Relaxed surfaces of In2BiTe (P-3m1)

Miller indices refer to the conventional cell with roughly a = 4.5 Å, c = 16.3 Å. A slab's termination, or an adsorbate's site, needn't be the most stable one. Unless it was free, the lattice is the bulk crystal's, which may come from another functional.

A (0001) slab with O added as an adsorbate (Bi6In12OTe6), relaxed in RPBE with the first 18 atoms held:
25
Lattice="0 7.9182 0 -6.8574 3.9591 0 0 0 27.8414" pbc="T T F"
Te -4.572 2.639 5.739
Te 0 2.639 5.739
Te -2.286 6.599 5.739
In -2.286 1.32 7.045
In -4.572 5.279 7.045
In 0 5.279 7.045
Bi -2.286 1.32 9.989
Bi -4.572 5.279 9.989
Bi 0 5.279 9.989
In 0 0 11.23
In -2.286 3.959 11.23
In -4.572 7.918 11.23
In 0 0 14.111
In -2.286 3.959 14.111
In -4.572 7.918 14.111
Bi -4.572 2.639 15.353
Bi 0 2.639 15.353
Bi -2.286 6.599 15.353
In 0 2.46 18.312
In -4.524 2.739 18.276
In -2.333 6.698 18.276
Te -4.49 5.285 19.631
Te -2.368 9.245 19.631
O 0 3.957 19.802
Te 0 5.893 19.892

A (0001) slab with O added as an adsorbate (Bi6In12OTe6), relaxed in RPBE with the first 18 atoms held:
25
Lattice="0 7.9182 0 -6.8574 3.9591 0 0 0 27.8414" pbc="T T F"
Te -4.572 2.639 5.739
Te 0 2.639 5.739
Te -2.286 6.599 5.739
In -2.286 1.32 7.045
In -4.572 5.279 7.045
In 0 5.279 7.045
Bi -2.286 1.32 9.989
Bi -4.572 5.279 9.989
Bi 0 5.279 9.989
In 0 0 11.23
In -2.286 3.959 11.23
In -4.572 7.918 11.23
In 0 0 14.111
In -2.286 3.959 14.111
In -4.572 7.918 14.111
Bi -4.572 2.639 15.353
Bi 0 2.639 15.353
Bi -2.286 6.599 15.353
O -0.001 0.001 17.805
In -5.038 2.908 18.422
In -6.856 6.062 18.423
In -1.82 6.865 18.423
Te -2.558 1.477 19.597
Te -4.298 5.435 19.597
Te -6.856 8.923 19.597
